Relaxed structures: amorphous SiO2/HfO2 with an oxide layer of 75% Zr and 25% Cs

Each slab has the added oxide between SiO2 below and HfO2 above. Learned potentials melted, quenched and relaxed it. DFT then relaxed only its middle, for up to 12 steps.

A slab (Cs2Hf24O109Si24Zr6), relaxed in r2SCAN:
165
Lattice="10.5 0 0 0 10.5 0 0 0 30" pbc="T T F"
O 10.183 8.895 5.389
O 0.717 1.18 5.612
O 10.373 3.712 5.738
O 9.416 6.224 5.66
O 7.665 4.291 6.01
O 4.187 0.811 6.107
Si 0.645 10.102 6.084
O 5.076 3.48 6.152
Si 9.2 7.764 6.155
O 7.568 8.087 6.209
O 2.205 9.547 6.24
O 2.51 2.918 6.289
Si 9.216 4.729 6.314
Si 0.905 2.618 6.415
O 4.89 8.663 6.562
Si 3.995 2.358 6.681
O 5.842 6.102 6.719
Si 6.223 4.49 6.757
Si 3.746 9.859 6.78
Si 6.169 7.696 7.018
O 10.27 10.38 7.417
O 9.73 7.758 7.69
O 9.373 4.705 7.944
O 0.59 2.769 8.035
O 4.166 2.169 8.301
O 6.368 3.982 8.285
Si 9.988 9.17 8.431
O 3.679 10.112 8.4
O 6.127 0.39 8.582
O 6.428 7.874 8.641
O 3.823 4.84 8.888
Si 10.389 3.931 8.956
Si 4.596 0.791 9.063
O 0.977 9.071 9.051
O 8.571 9.499 9.108
O 1.119 4.927 9.281
Si 5.298 4.404 9.452
Si 7.461 0.099 9.646
O 2.52 7.065 9.607
Si 2.558 5.453 9.724
O 8.396 1.385 9.985
Si 6.157 7.28 10.112
O 5.915 5.701 10.166
O 9.644 3.534 10.298
Si 1.65 8.255 10.291
O 4.273 0.881 10.605
O 5.235 3.315 10.655
O 4.916 8.06 10.739
O 0.656 1.415 10.762
Si 9.638 1.989 10.843
O 7.445 7.493 11.061
O 0.46 7.626 11.226
O 6.863 10.259 11.154
O 2.808 5.015 11.255
O 2.634 9.094 11.296
Si 4.499 2.184 11.538
Si 3.987 8.473 11.99
O 3.158 2.541 12.286
O 9.565 2.132 12.461
Si 6.161 0.096 12.589
O 5.593 1.633 12.611
Si 7.679 7.207 12.617
Zr 1.166 2.061 12.668
O 9.102 6.458 12.741
Si 0.065 7.233 12.752
O 4.901 9.575 12.829
O 3.572 7.201 12.893
Zr 2.891 5.296 13.156
O 0.939 6.016 13.343
O 6.419 6.462 13.318
O 7.925 8.585 13.375
Cs 7.523 3.575 13.59
O 0.218 8.489 13.739
O 1.582 3.715 13.87
O 7.091 0.26 13.967
O 1.351 0.72 14.026
O 4.636 4.745 14.114
Si 5.532 5.981 14.618
Si 7.685 9.418 14.724
Zr 0.464 4.823 15.156
Hf 0.749 9.779 15.158
O 9.796 3.074 15.306
O 2.575 9.088 15.407
Cs 4.029 1.409 15.462
O 4.556 7.013 15.476
O 2.131 5.887 15.646
O 6.526 8.825 15.64
O 9.063 9.428 15.645
O 6.6 5.778 15.838
O 9.63 6.263 15.763
Zr 2.799 7.517 16.52
O 0.521 0.631 16.855
Hf 6.036 7.391 16.945
Zr 9.51 7.665 17.029
Zr 9.994 2.423 17.081
O 0.815 4.017 17.119
O 0.838 8.452 17.148
O 8.323 3.357 17.757
O 7.706 8.238 17.834
O 4.389 8.303 17.762
O 2.72 0.431 18.394
O 9.65 6.096 18.64
O 2.403 6.15 18.622
O 9.296 0.778 18.716
O 6.247 6.066 18.652
Hf 0.913 10.162 18.772
O 6.108 0.079 18.921
Hf 0.792 4.966 18.861
Hf 7.218 4.213 19.074
O 5.643 3.074 19.194
Hf 7.963 9.739 19.215
Hf 4.077 9.829 19.242
O 9.838 8.689 19.313
O 0.2 3.22 19.602
O 2.199 8.792 19.68
Hf 6.099 1.593 20.407
Hf 2.77 7.017 20.412
Hf 9.347 7.064 20.448
Hf 9.584 1.838 20.475
O 7.826 2.936 20.526
Hf 5.988 6.889 20.477
O 4.526 8.218 20.468
O 7.607 8.22 20.537
O 0.563 0.438 20.692
O 7.821 5.655 20.789
O 0.789 6.042 20.78
O 7.854 0.426 20.907
O 4.436 0.517 20.869
O 4.333 5.721 20.905
O 2.564 1.655 22.541
O 6.063 1.653 22.541
O 9.57 1.658 22.543
O 2.562 6.905 22.539
O 6.067 6.902 22.537
O 9.574 6.907 22.54
O 2.561 4.378 22.738
O 6.063 4.375 22.734
O 9.564 4.378 22.734
O 2.565 9.628 22.741
O 6.064 9.625 22.735
O 9.566 9.628 22.739
Hf 0.815 0.243 23.027
Hf 4.313 0.241 23.026
Hf 7.813 0.24 23.026
Hf 0.813 5.495 23.023
Hf 4.311 5.49 23.02
Hf 7.812 5.49 23.022
Hf 2.56 2.905 24.126
Hf 6.061 2.904 24.126
Hf 9.564 2.907 24.127
Hf 2.564 8.154 24.126
Hf 6.064 8.152 24.124
Hf 9.567 8.156 24.128
O 0.814 1.613 24.499
O 4.312 1.608 24.499
O 7.81 1.609 24.497
O 4.312 4.05 24.547
O 7.812 4.051 24.549
O 0.814 6.861 24.5
O 4.315 6.856 24.493
O 7.815 6.859 24.493
O 0.81 4.055 24.553
O 0.816 9.304 24.556
O 4.316 9.298 24.551
O 7.812 9.3 24.552

A slab (Cs2Hf24O109Si24Zr6), relaxed in r2SCAN:
165
Lattice="10.5 0 0 0 10.5 0 0 0 30" pbc="T T F"
O 1.71 0.561 5.436
O 2.025 3.406 5.564
O 2.77 6.049 5.826
O 9.518 6.581 5.816
O 8.828 3.955 5.875
O 4.935 7.755 5.939
O 2.35 8.626 5.944
O 10.242 9.147 5.91
Si 1.447 2 6.157
O 10.325 1.927 6.28
Si 1.227 9.735 6.279
O 7.623 1.511 6.385
Si 3.375 7.465 6.394
Si 2.111 4.739 6.54
O 7.717 8.217 6.491
Si 9.323 7.994 6.598
Si 8.882 2.516 6.652
Si 9.522 5.212 6.659
Si 6.15 8.318 6.911
O 0.576 4.932 7.038
O 5.924 9.937 7.003
Si 6.875 0.625 7.551
O 2.175 1.933 7.614
O 3.033 4.495 7.835
O 1.116 10.161 7.869
O 8.635 5.38 8.026
O 3.365 7.484 8.02
O 9.944 7.774 8.104
O 8.842 2.826 8.25
O 5.944 7.46 8.291
O 8.086 10.448 8.396
O 5.98 1.523 8.543
Si 1.67 0.915 8.767
Si 8.258 4.146 9.002
Si 4.543 7.228 9.109
O 6.67 3.954 9.225
Si 3.5 4.404 9.349
O 2.84 0.359 9.707
Si 5.877 2.626 9.708
O 4.358 5.736 9.724
Si 10.222 7.792 9.704
O 0.787 1.892 9.78
O 4.344 3.098 9.756
Si 8.098 10.041 9.995
O 2.185 4.213 10.245
O 1.143 8.357 10.222
O 9.02 8.751 10.243
O 10.223 6.284 10.346
O 4.436 8.29 10.298
O 6.565 9.701 10.403
O 8.727 4.282 10.521
Si 1.392 2.954 10.894
O 8.538 0.774 10.973
O 6.306 2.063 11.158
Si 5.256 9.287 11.248
Si 2.856 0.483 11.32
Si 9.844 5.075 11.361
O 4.382 0.09 11.695
O 2.41 2.007 11.785
O 0.346 3.838 11.767
Si 1.595 8.346 11.834
Si 7.531 1.454 12.09
O 1.871 9.975 12.084
O 2.74 7.418 12.32
O 5.698 8.568 12.631
O 0.215 8.073 12.658
O 9.342 5.763 12.755
O 8.056 2.697 12.942
Cs 4.438 5.419 12.896
O 8.217 8.204 13.004
O 7.121 0.206 13.113
Si 9.514 7.311 13.354
Si 6.983 9.114 13.487
Zr 7.965 3.748 14.679
O 7.008 5.606 14.745
Cs 3.139 0.745 14.773
O 9.722 7.189 14.943
O 6.728 8.747 15.044
O 9.771 2.99 15.149
O 6.379 2.677 15.167
Hf 6.579 7.01 15.979
O 4.592 6.767 16.188
O 0.924 0.826 16.706
O 1.294 8.561 16.726
Zr 9.897 2.081 16.862
Zr 10.154 7.203 16.871
O 4.974 0.663 17.042
O 8.212 0.874 17.042
Zr 6.465 1.957 16.998
O 8.094 3.716 16.982
O 1.295 5.93 16.984
Zr 2.869 7.259 17.01
O 8.175 6.588 17.113
Hf 1.236 10.065 18.235
O 9.703 8.704 18.308
O 3.297 8.781 18.305
O 10.457 3.369 18.397
O 6.011 3.443 18.499
Hf 8.063 4.978 18.564
O 6.507 8.928 18.579
O 2.973 3.692 18.75
O 6.297 6.056 18.742
O 9.955 6.022 18.782
O 3.043 6.263 18.816
O 2.837 0.728 18.856
O 10.054 0.74 18.895
Hf 4.75 10.281 18.889
O 6.55 0.937 18.986
Hf 1.265 4.878 19.047
Hf 8.22 10.196 18.998
Zr 4.643 4.83 19.264
O 8.239 3.506 20.022
O 1.211 8.726 19.99
Hf 6.479 7.61 20.202
Hf 9.919 7.561 20.233
Hf 2.88 2.227 20.279
Hf 10.064 2.277 20.273
Hf 6.491 2.407 20.341
Hf 2.988 7.736 20.301
O 4.714 8.8 20.445
O 8.265 8.796 20.477
O 4.683 1.03 20.644
O 1.185 3.575 20.58
O 8.169 6.281 20.622
O 8.264 1.034 20.734
O 4.737 3.544 20.729
O 1.222 6.264 20.682
O 1.213 1.082 20.807
O 4.713 6.288 20.755
O 2.962 2.179 22.384
O 6.462 2.186 22.389
O 9.955 2.183 22.378
O 2.97 7.427 22.379
O 6.477 7.434 22.383
O 9.96 7.429 22.374
O 2.967 4.9 22.58
O 6.466 4.907 22.586
O 9.965 4.901 22.576
O 2.969 10.152 22.571
O 6.467 10.156 22.579
O 9.963 10.155 22.568
Hf 1.214 0.767 22.857
Hf 4.717 0.771 22.87
Hf 8.214 0.775 22.863
Hf 1.216 6.014 22.861
Hf 4.717 6.019 22.868
Hf 8.219 6.022 22.865
Hf 2.962 3.429 23.972
Hf 6.464 3.436 23.976
Hf 9.962 3.43 23.968
Hf 2.968 8.681 23.962
Hf 6.472 8.684 23.968
Hf 9.967 8.683 23.958
O 1.207 2.134 24.333
O 4.71 2.136 24.346
O 8.215 2.141 24.341
O 1.216 7.386 24.327
O 4.722 7.387 24.338
O 8.226 7.39 24.34
O 1.214 4.577 24.395
O 4.711 4.58 24.4
O 8.216 4.584 24.397
O 1.218 9.828 24.383
O 4.717 9.828 24.392
O 8.22 9.834 24.39

A slab (Cs2Hf24O109Si24Zr6), relaxed in r2SCAN:
165
Lattice="10.5 0 0 0 10.5 0 0 0 30" pbc="T T F"
O 8.546 9.016 5.406
O 9.991 1.163 5.603
O 8.214 6.169 5.636
O 1.482 3.083 6.031
O 9.409 3.753 6.049
O 6.736 4.058 6.232
Si 7.879 7.685 6.17
Si 9.007 10.452 6.158
O 2.165 5.665 6.315
O 6.249 7.796 6.325
O 7.59 0.715 6.374
Si 10.462 2.546 6.392
Si 8.198 4.75 6.479
O 3.49 7.952 6.618
O 4.088 3.887 6.652
Si 2.477 4.132 6.8
O 5.176 10.099 6.841
Si 4.969 8.501 7.063
Si 2.273 7.023 7.213
Si 5.566 3.624 7.28
O 0.841 7.789 7.262
Si 6.334 0.602 7.393
O 9.816 9.944 7.483
O 5.664 2.043 7.593
O 8.616 7.689 7.607
O 10.492 2.224 7.975
Si 10.016 8.405 7.984
O 8.33 4.993 8.095
O 2.137 4.033 8.384
O 5.89 4.426 8.679
O 2.608 6.528 8.738
O 4.992 8.235 8.652
O 6.987 0.029 8.758
O 8.241 2.458 9.26
Si 7.31 4.896 9.36
Si 9.869 2.08 9.486
Si 2.008 5.243 9.482
O 10.297 8.289 9.547
O 7.233 6.48 9.675
Si 7.756 0.975 9.863
O 4.642 10.354 9.976
O 9.357 0.591 10.088
O 0.54 5.75 10.068
Si 5.05 8.769 10.135
O 3.047 4.837 10.624
O 0.27 2.754 10.681
Si 10.46 7.166 10.699
O 3.682 2.18 10.838
O 7.335 4.239 10.882
O 6.491 8.566 10.858
O 3.832 8.067 10.979
Si 3.737 0.605 11.06
Si 7.356 7.188 11.109
O 6.847 1.142 11.183
O 2.361 10.235 11.219
O 8.992 7.234 11.444
Si 3.544 3.649 11.581
O 1.175 7.782 11.631
Si 2.529 8.655 11.735
O 4.961 4.099 12.196
O 6.517 6.309 12.169
Si 0.573 3.266 12.275
Si 6.529 4.676 12.274
O 4.611 0.234 12.476
O 2.244 3.438 12.546
O 10.242 4.598 12.606
Si 6.341 0.677 12.66
O 7.093 9.884 13.135
O 2.903 8.8 13.31
Cs 10.133 10.018 13.276
O 0.253 2.308 13.538
O 6.198 1.792 13.747
O 7.145 4.261 13.695
Si 3.666 10.148 13.892
O 2.617 0.789 14.088
Zr 9.688 4.207 14.601
O 7.066 7.485 14.583
O 4.718 9.712 14.972
Zr 2.126 2.561 15.079
Zr 6.726 9.301 15.113
O 4.086 3.194 15.245
Zr 6.087 3.108 15.317
O 1.048 4.254 15.3
O 8.559 2.823 15.582
O 9.197 5.839 15.57
Cs 3.494 6.323 15.616
O 8.437 10.269 15.59
Hf 7.498 6.471 16.244
O 6.274 4.921 16.472
O 1.359 1.685 16.597
O 6.421 1.595 16.657
Zr 8.493 1.235 16.819
O 6.689 8.331 16.917
O 9.896 0.39 18.119
O 7.727 6.39 18.32
O 10.218 3.384 18.44
O 7.529 3.145 18.536
O 4.954 3.284 18.472
O 2.232 3.466 18.505
O 2.303 6.817 18.46
O 10.313 6.793 18.463
O 4.897 10.328 18.484
O 7.453 10.481 18.486
Hf 0.978 1.687 18.605
O 5.137 6.809 18.558
O 2.006 10.206 18.563
Hf 6.052 1.579 18.835
Zr 6.162 4.949 18.792
Hf 6.079 8.687 18.812
Hf 0.895 5.053 18.878
Hf 1.033 8.443 18.874
Hf 3.547 3.313 20.019
Hf 8.854 3.307 20.043
Hf 3.646 6.78 20.029
Hf 8.831 6.797 19.961
O 9.92 8.711 20.033
Hf 3.489 10.345 20.009
Hf 8.833 10.471 19.994
O 4.643 1.551 20.31
O 9.99 1.602 20.288
O 4.692 5.026 20.279
O 9.962 5.083 20.311
O 7.407 8.482 20.349
O 4.599 8.592 20.277
O 2.158 1.588 20.382
O 7.386 1.545 20.504
O 2.149 5.106 20.482
O 7.419 5.051 20.461
O 2.114 8.463 20.502
O 3.293 3.308 22.135
O 8.543 3.309 22.142
O 3.295 6.806 22.134
O 8.546 6.805 22.141
O 3.294 10.304 22.134
O 8.546 10.306 22.142
O 0.765 3.31 22.331
O 6.018 3.312 22.334
O 0.768 6.81 22.332
O 6.019 6.812 22.335
O 0.767 10.311 22.333
O 6.019 10.313 22.333
Hf 1.881 1.562 22.618
Hf 7.133 1.562 22.625
Hf 1.882 5.061 22.619
Hf 7.133 5.061 22.627
Hf 1.883 8.56 22.619
Hf 7.134 8.562 22.626
Hf 4.546 3.31 23.72
Hf 9.798 3.31 23.725
Hf 4.546 6.811 23.72
Hf 9.798 6.81 23.724
Hf 4.545 10.31 23.719
Hf 9.798 10.31 23.726
O 0.444 1.562 24.146
O 3.251 1.559 24.089
O 5.692 1.561 24.147
O 8.502 1.562 24.098
O 0.446 5.059 24.145
O 3.253 5.062 24.09
O 5.693 5.06 24.148
O 8.503 5.062 24.101
O 0.445 8.562 24.145
O 3.253 8.558 24.092
O 5.692 8.563 24.146
O 8.504 8.558 24.099

A slab (Cs2Hf24O109Si24Zr6), relaxed in r2SCAN:
165
Lattice="10.5 0 0 0 10.5 0 0 0 30" pbc="T T F"
O 1.194 2.421 5.381
O 9.444 0.815 5.74
O 3.773 2.955 5.806
O 1.853 4.984 5.763
O 1.628 7.661 5.858
O 5.391 8.342 6.014
O 7.312 9.922 6.039
Si 2.246 3.444 6.098
O 3.962 6.274 6.085
O 5.031 0.62 6.154
Si 0.433 1.247 6.202
O 1.341 10.381 6.159
O 9.752 8.802 6.329
Si 2.404 6.354 6.453
O 6.418 5.698 6.585
Si 0.856 8.887 6.597
Si 5.823 9.786 6.628
Si 8.786 10.09 6.592
Si 4.861 2.137 6.713
O 6.269 3.005 6.725
Si 5.295 6.881 6.728
Si 6.443 4.4 7.577
O 0.125 1.775 7.706
O 2.088 3.343 7.697
O 2.34 6.485 8.082
O 1.108 8.76 8.194
O 8.699 10.322 8.207
O 4.353 1.982 8.264
O 5.27 7.155 8.33
O 5.719 9.681 8.257
O 5.158 4.375 8.573
O 7.704 4.504 8.608
Si 0.986 2.712 8.686
Si 1.553 7.498 9.096
Si 5.941 8.342 9.185
O 0.121 3.906 9.333
Si 4.59 3.09 9.404
O 7.547 8.289 9.465
Si 8.328 9.72 9.629
O 0.327 6.615 9.674
O 1.487 1.747 9.864
O 3.273 3.693 10.092
O 7.304 0.274 10.305
Si 7.781 4.382 10.293
Si 0.115 5.164 10.345
O 2.397 8.088 10.33
O 5.491 2.308 10.521
O 9.679 9.532 10.488
O 8.019 2.802 10.611
O 5.186 8.461 10.588
O 9.082 5.173 10.884
Si 6.92 1.68 10.996
O 6.472 4.844 11.176
O 2.661 0.082 11.411
Si 1.674 1.366 11.411
O 1.343 4.946 11.429
Si 2.724 4.057 11.562
Si 2.381 9.007 11.664
Si 10.121 9.899 12.007
O 0.257 0.907 12.072
O 2.28 2.633 12.235
Si 5.159 8.265 12.196
O 3.919 4.836 12.303
O 0.888 8.902 12.357
Si 5.544 5.185 12.524
O 6.98 1.326 12.574
O 5.612 6.798 12.618
O 3.583 8.476 12.61
O 6.155 9.325 12.864
O 8.789 9.836 12.886
Si 7.299 10.387 13.302
O 5.956 4.51 13.907
Cs 1.805 6.676 14.517
O 7.302 0.092 14.867
Cs 8.797 3.185 15.086
O 10.062 8.783 15.611
O 4.256 2.739 15.672
O 9.883 5.729 15.695
O 4.84 6.532 15.749
Zr 5.2 4.54 15.891
O 4.595 9.925 15.893
Zr 6.434 9.762 16.47
Hf 9.277 7.195 16.652
Zr 3.97 1.185 16.764
O 6.799 4.432 16.956
O 7.385 7.99 16.976
Zr 0.072 10.104 16.983
O 1.969 0.644 17.125
O 8.922 0.624 17.204
O 2.524 7.99 17.18
O 6.022 0.865 17.529
O 3.563 5.071 17.495
Zr 4.267 7.173 17.494
O 10.3 8.263 18.043
O 5.417 8.84 18.478
O 3.758 2.122 18.61
O 8.848 3.03 18.64
O 8.582 6.29 18.631
Zr 7.698 1.306 18.791
O 0.856 6.113 18.866
O 5.91 6.199 18.87
O 1.164 2.905 18.955
Hf 7.418 4.519 18.965
Hf 2.216 4.646 18.985
Hf 1.654 8.126 18.987
O 6.326 2.839 19.08
Hf 7.238 7.871 19.129
O 0.55 10.16 19.08
O 7.938 9.754 19.228
Hf 2.133 1.018 19.4
O 3.27 6.849 19.518
O 3.033 9.593 19.499
Hf 4.835 2.636 20.383
Hf 10.102 2.905 20.369
O 3.627 4.34 20.379
Hf 9.952 6.232 20.399
Hf 4.822 9.843 20.392
O 8.916 1.177 20.492
Hf 4.791 6.056 20.541
Hf 9.63 9.725 20.502
O 8.814 4.579 20.59
O 6.122 0.879 20.708
O 8.67 7.872 20.677
O 3.617 1.057 20.852
O 6.136 4.546 20.892
O 0.875 4.597 20.904
O 5.851 8.007 20.873
O 0.735 8.052 20.864
O 0.895 1.238 20.974
O 4.92 2.789 22.547
O 10.17 2.791 22.546
O 4.918 6.292 22.546
O 10.168 6.293 22.545
O 4.918 9.79 22.545
O 10.169 9.793 22.544
O 2.198 2.784 22.742
O 7.447 2.785 22.743
O 2.197 6.282 22.741
O 7.448 6.283 22.744
O 2.197 9.784 22.741
O 7.447 9.784 22.741
Hf 1.084 1.034 23.03
Hf 6.334 1.033 23.029
Hf 1.085 4.534 23.03
Hf 6.335 4.535 23.031
Hf 1.085 8.034 23.028
Hf 6.335 8.034 23.03
Hf 3.67 2.783 24.132
Hf 8.921 2.784 24.131
Hf 3.67 6.283 24.131
Hf 8.921 6.284 24.13
Hf 3.67 9.782 24.13
Hf 8.92 9.784 24.13
O 4.966 1.035 24.502
O 10.216 1.039 24.503
O 4.965 4.538 24.503
O 10.216 4.539 24.5
O 4.965 8.038 24.503
O 10.216 8.039 24.501
O 2.525 1.033 24.556
O 7.775 1.034 24.554
O 2.524 4.532 24.556
O 7.775 4.534 24.558
O 2.525 8.032 24.554
O 7.776 8.034 24.555

A slab (Cs2Hf24O109Si24Zr6), relaxed in r2SCAN:
165
Lattice="10.5 0 0 0 10.5 0 0 0 29" pbc="T T F"
O 4.05 3.231 5.072
O 6.595 4.036 5.144
O 1.349 4.02 5.324
O 7.47 6.649 5.335
O 6.12 1.372 5.481
O 5.039 7.69 5.49
O 3.249 5.728 5.554
Si 5.555 2.891 5.656
O 9.084 4.483 5.743
O 6.96 9.418 5.691
Si 2.902 4.169 5.804
Si 7.578 5.099 5.908
Si 6.583 7.89 5.971
O 8.576 0.774 6.163
Si 0.034 3.964 6.308
Si 3.808 7.034 6.318
Si 7.029 0.372 6.417
O 2.605 8.134 6.428
O 0.008 2.388 6.696
O 0.534 10.145 6.66
Si 9.966 0.881 6.973
O 5.448 2.96 7.263
Si 1.488 8.949 7.314
O 2.979 3.756 7.395
O 6.995 5.216 7.444
O 0.316 5.029 7.5
O 6.71 7.757 7.595
O 4.504 6.445 7.692
O 0.514 7.755 7.87
O 6.599 0.377 8.042
Si 4.164 3.02 8.22
Si 6.077 6.374 8.162
O 2.411 9.719 8.4
O 9.461 0.794 8.502
Si 0.559 6.25 8.511
O 3.743 1.508 8.628
Si 7.994 0.073 9.032
O 8.384 9.006 9.184
O 1.868 5.908 9.342
O 9.607 6.404 9.253
Si 3.244 0.188 9.392
O 4.595 3.691 9.658
O 6.168 6.367 9.72
Si 9.05 7.749 10.009
O 4.369 9.675 9.999
Cs 8.441 3.824 10.184
O 7.561 0.775 10.423
O 2.435 0.716 10.725
O 10.362 8.351 10.768
Si 2.214 6.149 10.911
O 2.83 7.644 10.973
O 8.029 7.134 11.067
Si 4.638 4.188 11.232
Si 4.087 8.635 11.218
O 3.301 5.091 11.437
Si 6.492 6.627 11.45
O 5.936 5.056 11.637
O 5.382 7.848 11.622
O 0.808 5.989 11.682
Si 7.91 0.594 12.023
O 8.746 9.73 12.139
Si 2.361 0.145 12.243
O 0.6 3.489 12.347
Si 10.149 8.963 12.257
O 8.877 1.834 12.431
O 4.694 3.002 12.356
O 0.799 10.146 12.369
O 3.519 9.549 12.482
Si 0.383 5.003 12.923
O 6.675 0.461 13.01
O 6.914 6.724 13.116
Hf 0.154 1.771 13.321
O 2.331 1.169 13.511
O 9.341 5.165 13.505
O 10.052 7.944 13.47
Si 5.094 3.139 13.977
O 1.44 5.343 14.08
O 6.598 3.72 14.186
Hf 8.345 7.149 14.272
Cs 4.266 6.972 14.573
O 10.049 0.429 14.663
O 5.003 1.675 14.713
O 3.905 3.994 14.692
O 10.447 3.044 14.855
Zr 6.665 0.083 14.991
Zr 8.429 3.819 15.026
O 7.548 8.811 15.036
Zr 1.958 3.854 15.296
O 4.946 9.687 15.337
Hf 3.476 0.468 15.392
O 7.712 1.823 15.751
O 7.989 5.739 15.76
O 2.127 9.505 15.916
O 2.307 1.967 16.258
Zr 0.21 10.274 16.326
O 9.558 8.797 16.685
O 1.657 4.863 16.848
O 8.851 3.766 17.156
O 4.011 0.339 17.544
O 6.915 10.496 17.602
Hf 7.884 2.058 17.733
O 6.67 7.234 17.742
Hf 7.75 5.4 17.826
O 3.962 7.213 17.777
O 6.421 3.713 17.864
O 1.432 7.422 17.923
O 1.444 0.132 18.031
O 9.573 0.975 18.006
Hf 8.079 8.702 18.015
Zr 2.814 8.959 18.032
O 3.593 3.766 18.199
Zr 2.812 1.912 18.312
Hf 2.702 5.664 18.309
O 9.135 6.664 18.482
Hf 5.619 0.197 19.232
Hf 5.407 7.265 19.365
O 4.369 9.077 19.412
O 9.557 9.068 19.386
Hf 5.265 3.78 19.499
Hf 0.225 7.319 19.495
Hf 0.187 0.253 19.587
O 4.472 1.853 19.568
O 7.015 1.822 19.657
O 6.834 5.48 19.739
O 4.342 5.58 19.672
O 1.467 1.907 19.808
O 1.426 5.646 19.813
O 6.86 8.962 19.766
O 1.565 9.037 19.851
O 3.342 0.252 21.437
O 8.591 0.253 21.431
O 3.34 3.748 21.438
O 8.589 3.75 21.433
O 3.337 7.247 21.432
O 8.587 7.248 21.426
O 6.059 0.248 21.628
O 0.812 0.251 21.631
O 0.809 3.749 21.632
O 6.059 3.747 21.63
O 0.806 7.249 21.621
O 6.057 7.248 21.62
Hf 1.926 2.001 21.922
Hf 7.175 1.998 21.915
Hf 1.923 5.501 21.916
Hf 7.173 5.499 21.91
Hf 1.923 8.998 21.913
Hf 7.173 8.998 21.908
Hf 4.588 0.246 23.022
Hf 9.837 0.248 23.018
Hf 4.587 3.747 23.023
Hf 9.834 3.749 23.021
Hf 4.586 7.246 23.016
Hf 9.834 7.248 23.013
O 0.48 1.999 23.445
O 3.289 2.001 23.402
O 5.732 1.995 23.442
O 8.538 2.001 23.393
O 0.479 5.502 23.439
O 3.288 5.502 23.393
O 5.731 5.499 23.437
O 8.536 5.504 23.389
O 0.481 8.996 23.438
O 3.289 8.997 23.388
O 5.733 8.994 23.438
O 8.538 9 23.383
